Relaxed surfaces of Sr5Ti4O15 (C2/m)

Miller indices refer to the conventional cell with roughly a = 38.1 Å, b = 3.9 Å, c = 3.9 Å, beta = 91.8°. A slab's termination, or an adsorbate's site, needn't be the most stable one. Unless it was free, the lattice is the bulk crystal's, which may come from another functional.

A (010) slab (90 O, 30 Sr and 24 Ti atoms), relaxed in r2SCAN+U with the first 48 atoms held:
144
Lattice="3.9351 0 0 -1.6195 38.5394 0 0 0 25.182" pbc="T T F"
Sr 1.968 0 11.613
O -0.015 1.946 11.613
Sr 2.008 3.92 11.613
O -0.018 5.812 11.613
Sr 2.061 7.93 11.613
O 2.301 10.423 11.613
O 3.342 11.443 11.613
O 1.192 13.34 11.613
Ti 3.053 13.432 11.613
O 3.147 15.367 11.613
O 1.173 17.313 11.613
Ti 3.092 17.32 11.613
O -0.81 19.27 11.613
Ti -0.777 21.219 11.613
O 1.143 21.227 11.613
O -0.831 23.172 11.613
Ti -0.738 25.108 11.613
O 1.124 25.2 11.613
O -1.026 27.097 11.613
O 0.014 28.116 11.613
Sr 0.255 30.609 11.613
O 2.334 32.727 11.613
Sr 0.308 34.619 11.613
O 2.33 36.593 11.613
O 0 0 13.569
Ti 0.033 1.949 13.569
O 1.953 1.957 13.569
O -0.022 3.903 13.569
Ti 0.072 5.838 13.569
O 1.934 5.93 13.569
O -0.216 7.827 13.569
O 0.824 8.847 13.569
Sr 1.064 11.34 13.569
O 3.144 13.457 13.569
Sr 1.118 15.349 13.569
O 3.14 17.323 13.569
Sr 1.158 19.27 13.569
O -0.824 21.216 13.569
Sr 1.198 23.19 13.569
O -0.828 25.082 13.569
Sr 1.251 27.2 13.569
O 1.492 29.693 13.569
O 2.532 30.712 13.569
O 0.382 32.609 13.569
Ti 2.244 32.701 13.569
O 2.337 34.637 13.569
O 0.363 36.582 13.569
Ti 2.283 36.59 13.569
O -0.478 11.637 7.364
O 2.794 26.903 7.364
O -0.005 1.953 7.686
O 1.238 13.473 7.699
O 3.193 15.423 7.665
O 1.205 17.339 7.746
O -0.81 19.27 7.679
O 1.111 21.2 7.746
O -0.877 23.116 7.665
O 1.077 25.066 7.699
O 2.32 36.586 7.686
O 0.021 5.903 7.753
Sr 2.814 8.175 7.842
Ti 3.023 13.518 7.78
Ti 3.044 17.343 7.799
Ti -0.728 21.196 7.799
Ti -0.708 25.021 7.78
Sr -0.498 30.364 7.842
O 2.295 32.636 7.753
Sr 1.968 0 7.873
Sr 2.067 3.984 7.888
Sr 0.249 34.555 7.888
O 2.691 10.592 8.037
O -0.376 27.947 8.037
O 0.908 8.717 9.129
O 1.407 29.822 9.129
Sr 0.854 11.315 9.491
Sr 1.106 15.381 9.545
Sr 1.209 23.159 9.545
Sr 1.462 27.224 9.491
O 0 0 9.623
Ti 0.03 1.95 9.576
O 1.979 1.959 9.628
O 0.051 3.907 9.626
Ti 0.161 5.827 9.629
O 3.148 13.423 9.622
O 3.141 17.328 9.641
Sr 1.158 19.27 9.554
O -0.825 21.211 9.641
O -0.832 25.116 9.622
Ti 2.155 32.713 9.629
O 2.265 34.633 9.626
O 0.337 36.581 9.628
Ti 2.285 36.59 9.576
O 2.021 5.872 9.683
O 0.295 32.667 9.683
O 0.045 7.877 9.956
O 2.27 30.663 9.956
O 3.08 11.393 15.226
O -0.764 27.146 15.226
O -0.016 1.942 15.54
O 1.104 13.398 15.499
O 1.211 25.142 15.499
O 2.331 36.598 15.54
Sr 1.968 0 15.628
Sr 2.019 3.889 15.637
O -0.022 5.846 15.56
Ti 2.965 13.443 15.553
O 3.074 15.363 15.556
O 1.146 17.311 15.554
Ti 3.095 17.32 15.606
O -0.81 19.27 15.559
Ti -0.78 21.219 15.606
O 1.169 21.229 15.554
O -0.759 23.177 15.556
Ti -0.649 25.097 15.553
O 2.338 32.693 15.56
Sr 0.296 34.65 15.637
Sr 2.272 7.955 15.691
Sr 0.044 30.585 15.691
O 2.217 10.553 16.053
O 0.099 27.987 16.053
O 0.434 8.678 17.144
O 1.882 29.862 17.144
Sr 0.311 11.094 17.34
Sr 1.058 15.286 17.293
Sr 1.158 19.27 17.308
Sr 1.257 23.254 17.293
Sr 2.004 27.445 17.34
Ti 0.082 1.926 17.383
O 1.921 1.931 17.436
Ti 0.102 5.752 17.402
O 3.105 13.367 17.429
O -0.789 25.173 17.429
Ti 2.214 32.788 17.402
O 0.395 36.609 17.436
Ti 2.234 36.613 17.383
O 0 0 17.503
O -0.067 3.846 17.517
O 1.887 5.797 17.483
O 3.13 17.317 17.496
O -0.815 21.223 17.496
O 0.428 32.743 17.483
O 2.383 34.693 17.517
O 3.603 7.633 17.818
O -1.288 30.907 17.818

A (31-2) slab (90 O, 30 Sr and 24 Ti atoms), relaxed in r2SCAN+U with the first 57 atoms held:
144
Lattice="8.7593 0 0 3.1519 19.3645 0 0 0 27.2312" pbc="T T F"
Sr 2.65 3.992 11.515
O 7.547 13.466 11.608
O 7.005 2.022 11.661
O 5.166 7.943 11.775
Sr 2.632 0.087 11.866
O 3.249 11.595 11.958
O 9.628 6.072 12.125
O 10.17 17.516 12.072
Ti 5.296 5.989 12.228
Sr 5.766 15.547 12.218
O 5.254 4.055 12.336
O 0.877 2.12 12.534
O 10.172 13.669 12.457
Ti 5.278 2.116 12.578
O 5.634 9.05 12.6
Sr 5.742 11.552 12.567
O 5.264 0.174 12.741
Sr 7.937 8.16 12.915
O 8.045 10.662 12.882
O 4.043 17.592 12.948
Ti 8.401 17.596 12.904
O 3.507 6.043 13.025
O 8.425 15.656 13.146
Sr 7.913 4.165 13.264
Ti 8.383 13.722 13.254
O 3.509 2.196 13.41
O 4.051 13.64 13.357
O 1.671 8.117 13.524
Sr 7.895 0.261 13.616
O 8.513 11.768 13.707
O 6.674 17.689 13.821
O 6.132 6.246 13.874
Ti 1.8 6.163 13.977
Sr 11.029 15.72 13.967
O 1.758 4.229 14.085
O 6.676 13.843 14.206
Ti 1.783 2.29 14.327
O 6.141 2.294 14.284
O 2.138 9.224 14.349
Sr 2.246 11.725 14.316
O 1.768 0.347 14.49
O 4.55 10.836 14.632
Sr 4.442 8.334 14.664
Ti 4.905 17.769 14.653
O 9.306 17.766 14.697
O 8.771 6.216 14.774
O 4.929 15.83 14.895
Sr 4.418 4.339 15.013
Ti 4.887 13.896 15.003
O 9.315 13.814 15.106
O 8.773 2.37 15.16
O 6.934 8.291 15.274
Sr 4.4 0.434 15.365
O 5.017 11.942 15.456
O 2.637 6.419 15.623
O 3.178 17.863 15.57
Sr 7.534 15.894 15.717
O 4.527 6.857 7.754
O 5.414 17.01 7.87
O 3.38 0.56 8.242
O 5.418 13.191 8.184
Sr 4.185 18.901 8.414
O 3.908 3.823 8.464
O 3.637 7.655 8.643
Sr 4.079 15.131 8.711
O 8.278 17.248 8.745
Ti 3.478 5.665 8.851
O 8.294 13.277 9.016
Ti 3.351 2.068 9.072
O 8.45 7.151 9.068
O 6.201 10.237 9.225
Sr 4.117 11.479 9.231
Ti 6.598 17.03 9.24
Sr 6.149 7.918 9.446
O 11.205 17.19 9.402
Ti 6.604 13.334 9.521
O 1.845 5.613 9.631
O 2.377 13.331 9.831
O 6.498 15.288 9.783
O 1.714 2.04 9.874
Sr 6.1 3.856 9.99
Sr 9.222 18.95 10.144
O 6.479 11.333 10.16
Sr 9.197 15.29 10.152
O 8.788 7.897 10.298
O 8.552 3.892 10.408
O 4.456 5.72 10.354
O 4.958 17.7 10.386
O 4.46 1.926 10.55
Ti 8.827 5.855 10.487
O 8.593 0.213 10.61
Sr 9.132 11.728 10.698
O 4.889 13.429 10.821
Ti 8.789 2.016 10.96
O 6.995 5.923 11.112
O 2.639 10.531 11.076
Ti 3.159 17.362 11.06
Sr 2.648 7.995 11.244
O 7.495 17.542 11.249
O 3.276 15.529 11.361
Ti 3.149 13.583 11.451
O 6.895 4.369 15.727
Ti 7.054 6.238 15.834
O 2.667 2.333 15.904
O 3.195 13.97 16.041
O 7.596 9.358 16.127
Sr 7.558 11.868 16.092
Ti 7.003 2.519 16.262
Ti 10.128 17.969 16.292
O 7.157 0.376 16.356
O 5.291 6.489 16.362
O 5.793 17.763 16.504
Sr 9.871 8.086 16.657
O 5.257 2.306 16.822
Ti 10.112 14.081 16.759
O 10.394 15.982 16.796
O 5.728 14.187 16.853
O 10.178 12.021 16.955
O 3.757 8.535 17.076
Sr 1.097 4.54 17.191
Sr 4.078 16.048 17.245
Sr 0.955 1.086 17.263
O 8.434 17.838 17.266
O 7.837 6.521 17.423
O 3.791 4.508 17.482
O 8.334 14.285 17.585
O 7.892 2.887 17.744
Ti 3.7 6.39 17.747
Sr 4.055 11.96 17.824
Sr 6.083 8.345 17.985
O 4.034 9.677 17.958
Ti 6.802 17.96 18.038
Ti 3.717 2.673 18.185
O 10.532 12.802 18.158
O 3.281 0.256 18.341
O 2.002 6.566 18.255
Ti 6.694 14.311 18.38
O 1.955 2.727 18.546
O 6.55 12.312 18.613
O 6.267 16.15 18.712
Sr 6.176 4.542 18.764
O 4.894 6.605 19.061
O 5.648 13.128 19.469
O 4.695 2.914 19.569

A (110) slab (90 O, 30 Sr and 24 Ti atoms), relaxed in r2SCAN+U with the first 54 atoms held:
144
Lattice="7.8702 0 0 -0.8097 19.3688 0 0 0 27.0783" pbc="T T F"
O 3.14 16.84 11.396
O 7.075 16.84 11.396
Sr 1.158 18.776 11.593
Sr 5.093 18.776 11.593
O -0.015 1.344 11.789
O 3.921 1.344 11.789
Sr 2.008 3.307 11.989
Sr 5.943 3.307 11.989
O -0.018 5.19 12.18
O 3.917 5.19 12.18
Sr 2.061 7.297 12.394
Sr 5.996 7.297 12.394
O 2.301 9.777 12.646
O 6.236 9.777 12.646
O 3.342 10.791 12.749
O 7.277 10.791 12.749
O 1.192 12.678 12.94
O 5.127 12.678 12.94
Ti 3.053 12.77 12.949
Ti 6.989 12.77 12.949
O 3.147 14.696 13.145
O 7.082 14.696 13.145
O 1.173 16.631 13.341
Ti 3.092 16.639 13.342
O 5.108 16.631 13.341
Ti 7.027 16.639 13.342
O 3.125 18.578 13.539
O 7.06 18.578 13.539
Ti 0.033 1.149 13.736
Ti 3.968 1.149 13.736
O 1.953 1.157 13.737
O 5.888 1.157 13.737
O -0.022 3.092 13.933
O 3.913 3.092 13.933
Ti 0.072 5.018 14.129
Ti 4.007 5.018 14.129
O 1.934 5.109 14.138
O 5.869 5.109 14.138
O -0.216 6.997 14.33
O 3.719 6.997 14.33
O 0.824 8.011 14.433
O 4.759 8.011 14.433
Sr 1.064 10.491 14.685
Sr 4.999 10.491 14.685
O 3.144 12.598 14.898
O 7.079 12.598 14.898
Sr 1.118 14.48 15.09
Sr 5.053 14.48 15.09
O 3.14 16.444 15.289
O 7.075 16.444 15.289
Sr 1.158 18.381 15.486
Sr 5.093 18.381 15.486
O -0.015 0.948 15.682
O 3.921 0.948 15.682
Sr 2.025 0.043 7.948
O 0.246 1.948 7.936
O 3.761 1.916 7.936
Sr 2.063 3.748 8.313
Sr 6.029 3.709 8.277
O 0.022 5.682 8.347
O 4.014 5.726 8.349
O 3.464 11.41 8.534
O 7.379 11.412 8.536
Sr 6.697 7.844 8.685
Sr 2.784 7.865 8.7
O 1.248 13.213 9.043
O 5.184 13.241 9.033
O 2.69 10.321 9.116
O 6.612 10.311 9.102
Ti 3.032 13.206 9.139
Ti 6.968 13.215 9.134
O 3.196 15.153 9.236
O 7.174 15.166 9.22
O 1.251 17.157 9.267
O 5.146 17.046 9.509
O -0.708 18.939 9.508
O 3.171 18.955 9.524
Ti 3.122 16.987 9.573
Ti 6.986 16.991 9.572
Ti 0.023 1.524 9.71
Ti 4.037 1.521 9.707
O 5.952 1.676 9.84
O 2.004 1.515 9.933
O 4.001 3.525 10.047
O 0.88 8.351 10.003
O 4.829 8.359 10.029
O 0.097 3.521 10.067
Ti 0.168 5.392 10.201
Ti 4.111 5.392 10.194
O 2.039 5.523 10.256
O 5.977 5.483 10.274
Sr 0.83 10.82 10.635
Sr 4.775 10.825 10.645
O 0.033 7.431 10.757
O 3.98 7.43 10.77
O 3.156 12.967 10.956
O 7.084 12.974 10.953
Sr 1.119 14.848 11.138
Sr 5.053 14.85 11.149
Sr 2.007 2.938 15.929
Sr 5.941 2.94 15.94
O -0.024 4.814 16.126
O 3.904 4.821 16.123
O 3.081 10.358 16.309
O 7.027 10.357 16.321
Sr 2.285 6.963 16.433
Sr 6.231 6.968 16.444
O 1.084 12.305 16.804
O 5.022 12.265 16.822
Ti 2.95 12.396 16.884
Ti 6.892 12.396 16.877
O 2.231 9.429 17.05
O 3.06 14.263 17.031
O 6.963 14.267 17.011
O 6.18 9.437 17.075
O 5.057 16.273 17.145
O 1.108 16.111 17.238
Ti 3.023 16.267 17.371
Ti 7.037 16.264 17.368
Ti 0.074 0.797 17.506
Ti 3.938 0.801 17.506
O 1.914 0.742 17.57
O 3.08 18.202 17.555
O 6.959 18.217 17.571
O 5.809 0.631 17.811
O 3.865 2.635 17.843
O 7.756 2.622 17.858
Ti 0.092 4.572 17.945
Ti 4.029 4.582 17.939
O 1.876 4.546 18.045
O 5.813 4.575 18.035
O 0.448 7.477 17.977
O 4.371 7.467 17.962
Sr 0.363 9.943 18.393
Sr 4.276 9.923 18.378
O 3.597 6.378 18.545
O 7.551 6.376 18.542
O 3.047 12.061 18.729
O 7.038 12.105 18.732
Sr 4.997 14.04 18.765
Sr 1.032 14.079 18.801
O 6.814 15.84 19.143
O 3.299 15.872 19.142
Sr 5.035 17.745 19.13

A (021) slab (90 O, 30 Sr and 24 Ti atoms), relaxed in r2SCAN+U with the first 55 atoms held:
144
Lattice="8.7892 0 0 3.6695 19.2731 0 0 0 25.5181" pbc="T T F"
O 5.605 11.511 10.721
O 5.431 15.436 10.734
Ti 5.382 17.39 10.722
Ti 5.347 13.502 10.812
O 9.822 13.527 10.771
O 4.674 10.5 11.203
Sr 4.458 8.01 11.357
Sr 4.375 0.082 11.547
O 8.756 2.039 11.517
Sr 4.411 4.001 11.455
O 8.739 6.011 11.451
O 3.68 13.426 11.642
Sr 8.008 15.436 11.638
O 3.663 17.398 11.577
Sr 7.961 11.427 11.736
O 7.745 8.937 11.89
O 2.596 5.91 12.322
Ti 7.072 5.935 12.281
O 7.007 0.098 12.422
O 2.6 2.044 12.392
Ti 7.037 2.047 12.371
O 6.988 4.001 12.359
O 6.814 7.926 12.372
O 10.871 11.544 12.472
O 6.299 13.56 12.523
O 10.696 15.469 12.486
O 6.295 17.425 12.452
Ti 10.647 17.423 12.474
Ti 10.613 13.535 12.564
O 9.939 10.533 12.955
Sr 9.724 8.043 13.108
Sr 0.887 4.034 13.207
O 5.215 6.044 13.202
Sr 0.851 0.115 13.298
O 5.232 2.072 13.268
O 8.929 17.431 13.328
O 8.945 13.458 13.394
Sr 4.485 15.468 13.389
Sr 4.437 11.46 13.488
O 4.222 8.969 13.642
Ti 3.548 5.967 14.033
Ti 3.513 2.08 14.123
O 7.865 2.077 14.144
O 3.464 4.033 14.11
O 7.862 5.942 14.073
O 3.29 7.959 14.124
O 3.484 0.131 14.174
O 7.347 11.577 14.224
O 7.173 15.502 14.237
Ti 7.124 17.456 14.225
O 11.561 17.458 14.204
O 2.775 13.593 14.274
Ti 7.089 13.568 14.315
O 6.415 10.566 14.706
Sr 6.2 8.075 14.86
O 6.93 5.834 8.049
O 3.719 10.441 7.969
O 6.947 1.976 8.149
Sr 2.823 8.382 8.176
O 10.478 13.532 8.18
O 10.6 17.326 8.22
Sr 2.536 3.916 8.283
O 6.099 8.719 8.349
Sr 5.909 11.185 8.343
Sr 2.557 0.007 8.394
Sr 6.196 15.356 8.46
O 4.962 3.898 8.645
O 5.013 0.036 8.678
O 5.09 7.758 8.698
O 9.691 5.734 8.848
O 9.039 11.464 8.785
Ti 5.404 1.94 8.936
O 0.982 2.003 8.864
Ti 5.425 5.767 8.867
O 8.623 15.45 8.875
O 4.666 17.373 8.934
Ti 9.063 17.367 9.029
Ti 9.022 13.545 9.113
O 4.615 13.551 9.062
O 8.189 10.467 9.335
Sr 8.007 3.877 9.441
O 3.44 6.046 9.539
Sr 11.67 19.261 9.526
Sr 7.965 7.761 9.55
Sr 11.657 15.41 9.559
O 3.448 1.981 9.675
Sr 2.757 11.654 9.747
O 7.144 13.34 9.778
O 7.128 17.423 9.77
O 10.278 7.965 10.436
O 2.467 9.052 10.43
Ti 1.762 5.911 10.463
Ti 1.713 2.007 10.622
O 1.795 3.985 10.626
O 6.062 5.843 10.589
O 1.718 0.082 10.702
O 6.039 2.008 10.655
O 9.724 17.429 10.732
Sr 6.34 0.176 14.924
Sr 6.377 4.054 14.868
O 1.8 6.114 14.872
O 1.777 2.068 14.956
Sr 9.954 15.558 15.008
O 5.436 17.441 15.026
O 5.455 13.418 15.106
Sr 9.792 11.605 15.182
O 8.628 8.099 15.474
O 8.914 4.074 15.78
O 9.553 9.142 15.768
O 0.034 0.159 15.86
O 4.388 5.842 15.916
O 3.446 11.503 15.872
O 3.696 15.525 15.94
O 4.334 2.057 16.029
Ti 8.915 5.995 15.968
Ti 8.936 2.14 16.075
O 8.022 13.765 16.081
O 7.982 17.565 16.089
Ti 3.601 13.68 16.241
Ti 3.744 17.558 16.155
O 6.972 2.104 16.744
Sr 2.537 4.119 16.728
O 7.041 5.928 16.68
O 3.976 10.457 16.668
Sr 2.525 0.207 16.767
Sr 2.779 7.979 16.756
O 10.602 17.523 16.818
O 10.594 13.61 16.948
Sr 6.106 15.573 16.909
Sr 6.169 11.757 17.065
Ti 5.404 5.81 17.423
O 9.94 6.191 17.365
Ti 5.389 2.094 17.488
O 1.186 2.155 17.485
O 4.816 17.541 17.546
O 4.72 13.563 17.592
Ti 9.011 17.618 17.564
O 5.213 7.745 17.683
Ti 8.928 13.948 17.69
O 5.032 3.906 17.919
O 5.002 0.208 18.013
O 8.565 15.841 18.104
O 4.31 6.933 18.535
O 8.125 12.667 18.484

A (11-2) slab (90 O, 30 Sr and 24 Ti atoms), relaxed in r2SCAN+U with the first 61 atoms held:
144
Lattice="8.7593 0 0 -2.1116 19.2703 0 0 0 26.4595" pbc="T T F"
O 3.438 7.882 11.216
O 7.909 2.014 11.443
O 3.526 3.959 11.421
O 7.9 5.987 11.394
O 3.536 0.057 11.472
Ti 3.551 2.006 11.486
Ti 3.568 5.895 11.489
Ti 1.392 13.489 11.455
O 1.434 15.425 11.523
Ti 1.409 17.378 11.458
O 5.81 17.37 11.501
O 5.819 13.397 11.55
O 1.521 11.502 11.728
O 3.906 8.909 12.137
O 1.781 2.01 12.322
O 1.78 5.876 12.288
Sr 4.014 11.404 12.331
Sr 4.038 15.414 12.347
Sr 6.167 0.064 12.351
Sr 6.185 3.984 12.355
Sr 6.209 7.994 12.37
O -0.316 13.522 12.414
O -0.317 17.388 12.38
O 6.317 10.489 12.565
O -0.057 7.896 12.973
O 0.04 0.071 13.23
Ti 0.055 2.02 13.244
O 4.413 2.028 13.201
O 0.03 3.973 13.179
Ti 0.072 5.909 13.247
O 4.404 6.001 13.152
Ti 6.655 13.503 13.213
Ti 6.673 17.392 13.216
O 2.323 13.411 13.308
O 6.697 15.439 13.281
O 2.315 17.384 13.259
O 6.785 11.516 13.486
O 0.41 8.923 13.895
O 7.043 5.89 14.045
Sr 2.672 0.078 14.109
O 7.045 2.024 14.08
Sr 2.69 3.999 14.113
Sr 2.714 8.009 14.128
Sr 0.518 11.418 14.089
Sr 0.542 15.428 14.105
O 4.946 17.402 14.137
O 4.948 13.536 14.172
O 2.822 10.503 14.323
O 5.206 7.91 14.731
O 5.294 3.988 14.937
O 0.909 6.015 14.909
O 5.304 0.085 14.988
O 0.917 2.042 14.958
Ti 5.318 2.034 15.001
Ti 5.336 5.923 15.005
Ti 3.16 13.517 14.97
O 3.202 15.453 15.038
O -1.181 17.398 15.017
Ti 3.177 17.406 14.974
O -1.173 13.426 15.066
O 3.289 11.53 15.244
O 2.823 7.213 7.122
O 2.16 4.142 7.479
Ti 1.601 2.479 7.964
Ti 1.747 5.968 8.147
O 1.934 7.912 8.09
O 3.665 13.498 8.121
O 3.684 17.331 8.13
O 6.706 7.324 8.451
O 0.047 2.308 8.739
O 0.14 5.831 8.907
Sr 4.447 8.14 8.906
O 4.468 10.429 8.87
O 6.554 13.463 8.939
O 6.596 17.379 8.943
Sr 4.436 4.015 9.036
Sr 2.386 11.719 9.001
Sr 2.363 15.403 8.965
Sr 2.362 19.038 9.026
O 2.764 1.98 9.199
O 6.992 0.277 9.536
O 6.865 4.041 9.462
Ti 4.862 13.536 9.455
Ti 4.907 17.254 9.468
O 2.743 5.785 9.612
Ti 7.095 5.913 9.74
O 7.034 7.989 9.733
O 0.678 17.393 9.743
Ti 7.111 2.006 9.836
O 0.634 13.351 9.801
O 4.74 11.423 9.91
O 4.783 15.415 9.866
Sr -1.286 15.387 10.266
O 5.24 2.097 10.376
O 5.264 5.934 10.421
Sr 7.391 11.795 10.435
Sr -1.252 18.946 10.526
Sr 0.899 8.067 10.698
Sr 0.879 4.032 10.826
O 0.911 10.517 10.772
O 3.16 13.439 10.783
O 3.207 17.527 10.76
O 3.545 1.963 15.644
O 3.552 6.008 15.636
O 5.829 8.895 15.683
Sr 5.808 15.47 15.707
Sr 5.837 11.446 15.864
Sr 7.988 0.398 16.047
O 1.446 13.496 16
Sr -0.67 7.61 16.063
O 1.484 17.322 16.063
Sr 8.052 3.953 16.268
O 1.993 3.98 16.587
O 1.956 8.011 16.556
O 6.085 2.059 16.696
O 6.084 6.07 16.653
O -0.287 11.432 16.736
Ti -0.386 13.543 16.728
Ti -0.431 17.466 16.66
O 3.938 13.552 16.834
O 4.11 17.207 16.787
O -0.177 19.231 16.781
Ti 1.904 2.071 16.993
Ti 1.907 5.823 16.99
O -0.173 15.4 16.972
Sr 2.313 15.439 17.408
O 0.209 2.044 17.52
Sr 4.408 3.965 17.524
O 0.207 5.935 17.509
Sr 4.369 7.716 17.482
O 2.282 9.011 17.528
O 6.562 13.575 17.515
Sr 4.576 0.278 17.611
Sr 2.309 11.362 17.561
O 6.706 17.372 17.683
O 0.037 12.128 18.002
O 3.131 2.048 18.308
O 3.109 5.914 18.311
O 4.805 11.469 18.32
Ti 4.952 13.521 18.325
Ti 4.989 17.126 18.405
O 4.529 15.29 18.842
O 4.133 18.373 19.183
O 3.975 12.195 19.316

A (201) slab (90 O, 30 Sr and 24 Ti atoms), relaxed in r2SCAN+U with the first 54 atoms held:
144
Lattice="7.8256 0 0 1.9564 19.8453 0 0 0 26.8629" pbc="T T F"
Sr 1.956 9.089 11.445
Sr 5.869 9.089 11.445
O 3.913 0.941 11.521
O 7.826 0.941 11.521
Sr 3.913 12.638 11.597
Sr 7.826 12.638 11.597
O 3.913 7.178 12.046
O 7.826 7.178 12.046
Ti 1.956 18.901 12.019
O 3.913 18.893 11.972
Ti 5.869 18.901 12.019
O 7.826 18.893 11.972
O 3.913 10.275 12.427
O 7.826 10.275 12.427
O 1.956 16.991 12.433
O 5.869 16.991 12.433
Sr 1.956 5.208 12.455
Sr 5.869 5.208 12.455
O 3.913 15.138 12.893
O 7.826 15.138 12.893
O 3.913 3.315 12.978
O 7.826 3.315 12.978
Ti 1.956 15.135 12.987
Ti 5.869 15.135 12.987
O 1.956 13.134 13.182
O 5.869 13.134 13.182
Sr 1.956 1.411 13.431
Sr 5.869 1.411 13.431
O 3.913 9.534 13.681
O 7.826 9.534 13.681
Ti 3.913 7.533 13.876
Ti 7.826 7.533 13.876
O 1.956 19.353 13.885
O 5.869 19.353 13.885
O 1.956 7.53 13.97
O 5.869 7.53 13.97
O 3.913 5.676 14.43
O 7.826 5.676 14.43
O 1.956 12.393 14.436
O 5.869 12.393 14.436
Sr 3.913 17.459 14.408
Sr 7.826 17.459 14.408
Ti 3.913 3.766 14.844
Ti 7.826 3.766 14.844
O 1.956 15.49 14.817
O 5.869 15.49 14.817
O 1.956 3.775 14.891
O 5.869 3.775 14.891
O 3.913 1.882 15.342
O 7.826 1.882 15.342
Sr 1.956 10.03 15.266
Sr 5.869 10.03 15.266
Sr 3.913 13.579 15.418
Sr 7.826 13.579 15.418
O 1.953 19.724 7.878
O 4.046 17.923 8.006
O 7.69 17.912 8.01
O 3.912 5.784 8.227
O 1.934 12.311 8.173
O 5.868 12.27 8.164
Ti 1.96 18.068 8.228
O 7.826 5.769 8.254
Sr 3.887 10.9 8.307
Sr 7.829 10.871 8.301
Ti 5.868 17.634 8.373
O 3.909 8.499 8.711
O 7.83 8.478 8.687
O 1.965 15.827 8.671
Sr 1.953 4.354 8.809
Sr 5.873 4.355 8.809
O 5.858 15.861 8.861
O 3.912 2.345 9.147
O 7.826 2.515 9.179
Ti 1.979 14.142 9.199
O 3.924 13.82 9.26
O 7.791 13.849 9.266
Ti 5.887 14.036 9.28
Sr 1.873 0.647 9.641
Sr 5.953 0.647 9.643
O 1.934 11.779 9.583
O 5.869 11.801 9.59
Ti 3.913 6.716 9.699
Ti 7.826 6.724 9.714
O 7.822 9.241 9.964
O 3.915 9.282 9.975
O 5.868 18.408 9.987
O 1.959 6.766 10.059
O 5.866 6.767 10.057
O 1.958 18.242 10.05
O 3.913 4.764 10.626
Sr 3.846 16.495 10.63
Sr 7.902 16.49 10.622
O 7.825 4.818 10.692
Ti 3.913 2.889 10.941
Ti 7.826 2.954 10.967
O 1.954 14.419 11.038
O 1.958 2.862 11.058
O 5.868 2.862 11.057
O 5.861 14.3 11.081
O 3.915 8.248 15.825
O 7.834 8.368 15.782
O 3.911 19.805 15.805
O 7.827 19.806 15.806
Ti 5.869 19.714 15.896
Ti 1.956 19.779 15.922
Sr 2.023 6.173 16.233
Sr 5.793 6.178 16.241
O 5.87 17.85 16.171
O 1.956 17.903 16.237
O 3.912 4.425 16.813
O 3.91 15.902 16.804
O 7.829 15.901 16.806
O 7.827 4.26 16.876
O 1.955 13.386 16.888
O 5.872 13.427 16.899
Ti 5.869 15.943 17.149
Sr 2.039 2.175 17.222
Sr 5.785 2.176 17.22
Ti 1.956 15.951 17.164
O 3.935 10.889 17.28
O 7.826 10.866 17.273
Ti 7.808 8.632 17.583
O 1.945 8.848 17.603
O 5.903 8.819 17.597
O 3.912 0.308 17.684
O 7.826 0.478 17.716
Ti 3.89 8.526 17.664
O 7.836 6.807 18.002
Sr 3.916 18.314 18.054
Sr 7.822 18.313 18.054
O 3.905 6.841 18.191
O 1.96 14.169 18.152
O 5.865 14.189 18.176
Ti 7.827 5.034 18.49
Ti 3.909 4.6 18.635
Sr 1.982 11.768 18.556
Sr 5.866 11.797 18.562
O 1.957 16.884 18.636
O 5.868 16.899 18.609
O 3.935 10.357 18.69
O 7.827 10.398 18.699
O 1.823 4.745 18.857
O 6.005 4.756 18.853
O 3.916 2.944 18.985
